Relaxed structures from a DFT study of the gas-phase abstraction SiH(CH3)3 + O → Si(CH3)3 + OH

They can include metastable forms and fragments. Learned potentials proposed many of the starting structures.

The reactants' complex (3 C, 10 H, 1 O and 1 Si atoms, triplet), relaxed in ωB97X-D3(BJ):
15
pbc="F F F"
C -0.407 -0.622 1.579
H -1.434 -0.99 1.424
H -0.441 0.176 2.337
H 0.192 -1.454 1.983
Si 0.309 0.011 -0.028
H 1.722 0.474 0.222
C 0.382 -1.362 -1.3
H 0.985 -2.209 -0.938
H -0.631 -1.737 -1.52
H 0.825 -1.008 -2.245
C -0.687 1.453 -0.678
H -1.723 1.141 -0.892
H -0.255 1.85 -1.611
H -0.723 2.271 0.058
O 1.885 2.005 1.61
